Relaxed structures: Fm-3m Pt(111) on Cmcm Ca3VN3(010)

6 cells of Pt(111) on 1 of Ca3VN3(010), with [1-21] along [001]; the film is strained by +4.7% and +1.8% in the plane and −3.8% along its normal. The learned potential PET-MAD placed the film on the substrate, for up to three pairs of terminations. DFT then relaxed up to 6 Å on each side of the interface, with the rest of the substrate held and the rest of the film rigid, and the same atoms of each slab alone.

The interface (30 Ca, 30 N, 36 Pt and 10 V atoms), relaxed in r2SCAN+rVV10:
106
Lattice="5.0464 0 0 0 8.4955 0 0 0 50.4" pbc="T T F"
Ca 1.262 4.247 6.756
Ca 3.784 1.919 7.041
Ca 3.787 6.57 7.04
N 1.256 1.682 7.127
N 3.778 4.245 7.108
N 1.251 6.802 7.126
V 1.265 8.492 7.775
V 3.788 4.245 8.897
N 3.784 2.587 9.605
N 3.783 5.906 9.601
N 1.261 8.493 9.582
Ca 1.263 2.417 9.673
Ca 1.26 6.073 9.672
Ca 3.786 8.493 9.765
Ca 1.262 0 11.975
Ca 3.785 2.432 12.049
Ca 3.785 6.063 12.049
N 1.262 2.604 12.14
N 1.262 5.891 12.14
N 3.785 0 12.167
V 1.262 4.248 12.891
V 3.785 0 13.98
N 3.785 1.643 14.731
N 1.262 4.248 14.704
N 3.785 6.852 14.731
Ca 1.262 1.815 14.823
Ca 1.262 6.68 14.823
Ca 3.785 4.248 14.896
Ca 1.262 4.248 17.134
Ca 3.785 1.815 17.207
Ca 3.785 6.68 17.207
N 1.262 1.643 17.299
N 3.785 4.248 17.326
N 1.262 6.852 17.299
V 1.262 0 18.05
V 3.785 4.248 19.139
N 1.262 0 19.863
N 3.785 2.604 19.89
N 3.785 5.891 19.89
Ca 1.262 2.432 19.981
Ca 1.262 6.063 19.981
Ca 3.785 0 20.055
Ca 1.262 0 22.292
Ca 3.785 2.432 22.366
Ca 3.785 6.063 22.366
N 3.785 0 22.485
N 1.262 2.604 22.457
N 1.262 5.891 22.457
V 1.262 4.248 23.209
V 3.785 0 24.297
N 3.785 1.643 25.049
N 1.262 4.248 25.021
N 3.785 6.852 25.049
Ca 1.262 1.815 25.14
Ca 1.262 6.68 25.14
Ca 3.785 4.248 25.214
N 1.258 1.709 27.54
Ca 3.781 1.831 27.506
Ca 1.259 4.248 27.463
Ca 3.781 6.666 27.506
N 1.258 6.788 27.54
N 3.782 4.248 27.758
V 1.254 0.001 28.196
V 3.78 4.248 29.561
N 1.244 0.001 29.914
Ca 1.247 2.332 30.241
Ca 1.247 6.165 30.241
N 3.777 2.581 30.277
N 3.776 5.916 30.277
Ca 3.76 0.001 30.433
Pt 3.751 2.801 32.367
Pt 3.751 5.695 32.368
Pt 1.23 4.248 32.656
Pt 1.307 1.382 32.89
Pt 1.307 7.113 32.89
Pt 3.888 0.001 33.063
Pt 2.961 4.247 34.747
Pt 0.372 2.868 34.913
Pt 0.372 5.627 34.913
Pt 2.982 1.532 35.009
Pt 2.982 6.963 35.009
Pt 0.545 0 35.113
Pt 4.639 1.443 37.146
Pt 2.063 2.867 37.133
Pt 4.545 4.247 37.084
Pt 2.064 5.627 37.133
Pt 4.639 7.05 37.145
Pt 2.186 8.494 37.17
Pt 1.226 1.415 39.294
Pt 3.749 2.831 39.294
Pt 1.226 4.247 39.294
Pt 3.749 5.663 39.294
Pt 1.226 7.078 39.294
Pt 3.749 8.494 39.294
Pt 0.369 0.001 41.453
Pt 2.892 1.417 41.453
Pt 0.369 2.833 41.453
Pt 2.892 4.249 41.453
Pt 0.369 5.665 41.453
Pt 2.892 7.08 41.453
Pt 2.034 0.004 43.65
Pt 4.557 1.42 43.65
Pt 2.034 2.836 43.65
Pt 4.557 4.252 43.65
Pt 2.034 5.667 43.65
Pt 4.557 7.083 43.65

The slab of Cmcm Ca3VN3(010) alone (30 Ca, 30 N and 10 V atoms), relaxed in r2SCAN+rVV10:
70
Lattice="5.0464 0 0 0 8.4955 0 0 0 38.4" pbc="T T F"
Ca 1.262 4.247 7.358
Ca 3.784 1.919 7.643
Ca 3.787 6.57 7.642
N 1.256 1.682 7.729
N 3.778 4.245 7.71
N 1.251 6.802 7.728
V 1.265 8.492 8.377
V 3.788 4.245 9.499
N 3.784 2.587 10.207
N 3.783 5.906 10.203
N 1.261 8.493 10.184
Ca 1.263 2.417 10.274
Ca 1.26 6.073 10.274
Ca 3.786 8.493 10.368
Ca 1.262 0 12.577
Ca 3.785 2.432 12.651
N 1.262 2.604 12.742
N 1.262 5.891 12.742
Ca 3.785 6.063 12.651
N 3.785 0 12.769
V 1.262 4.248 13.493
V 3.785 0 14.582
N 3.785 1.643 15.333
N 1.262 4.248 15.306
N 3.785 6.852 15.333
Ca 1.262 1.815 15.425
Ca 1.262 6.68 15.425
Ca 3.785 4.248 15.498
Ca 1.262 4.248 17.735
Ca 3.785 1.815 17.809
Ca 3.785 6.68 17.809
N 1.262 1.643 17.901
N 3.785 4.248 17.928
N 1.262 6.852 17.901
V 1.262 0 18.652
V 3.785 4.248 19.741
N 1.262 0 20.465
N 3.785 2.604 20.492
N 3.785 5.891 20.492
Ca 1.262 2.432 20.583
Ca 1.262 6.063 20.583
Ca 3.785 0 20.657
Ca 1.262 0 22.894
Ca 3.785 2.432 22.968
Ca 3.785 6.063 22.968
N 3.785 0 23.087
N 1.262 2.604 23.059
N 1.262 5.891 23.059
V 1.262 4.248 23.811
V 3.785 0 24.899
N 1.262 4.248 25.624
N 3.785 1.643 25.651
Ca 1.262 1.815 25.742
Ca 1.262 6.68 25.742
N 3.785 6.852 25.651
Ca 3.785 4.248 25.816
Ca 1.262 4.249 28.032
Ca 3.785 1.822 28.134
Ca 3.785 6.675 28.133
N 1.261 1.661 28.209
N 3.784 4.249 28.236
N 1.261 6.836 28.208
V 1.262 0.001 28.922
V 3.785 4.249 30.045
N 1.26 0.001 30.711
N 3.784 2.561 30.708
N 3.784 5.936 30.708
Ca 1.262 2.342 30.763
Ca 1.261 6.156 30.763
Ca 3.785 0.001 31.048

The strained slab of Fm-3m Pt(111) alone (36 Pt atoms), relaxed in r2SCAN+rVV10:
36
Lattice="5.0464 0 0 0 8.4955 0 0 0 24" pbc="T T F"
Pt 3.831 0.002 6.597
Pt 1.308 1.417 6.597
Pt 3.829 2.833 6.597
Pt 1.304 4.25 6.597
Pt 3.827 5.665 6.597
Pt 1.304 7.081 6.597
Pt 2.957 1.414 8.793
Pt 0.434 2.83 8.793
Pt 2.957 4.246 8.793
Pt 0.433 5.662 8.793
Pt 2.957 7.078 8.793
Pt 0.434 8.494 8.794
Pt 4.609 1.413 10.935
Pt 2.086 2.828 10.935
Pt 4.609 4.244 10.935
Pt 2.087 5.66 10.935
Pt 4.61 7.076 10.935
Pt 2.087 8.492 10.935
Pt 1.223 1.412 13.082
Pt 3.746 2.828 13.082
Pt 1.223 4.244 13.082
Pt 3.746 5.66 13.082
Pt 1.223 7.076 13.082
Pt 3.746 8.492 13.082
Pt 2.889 1.414 15.241
Pt 0.366 2.83 15.241
Pt 2.889 4.246 15.241
Pt 0.366 5.662 15.241
Pt 2.889 7.078 15.241
Pt 0.366 8.493 15.241
Pt 2.031 0.001 17.438
Pt 4.554 1.417 17.438
Pt 2.031 2.833 17.438
Pt 4.554 4.249 17.438
Pt 2.031 5.665 17.438
Pt 4.554 7.081 17.438
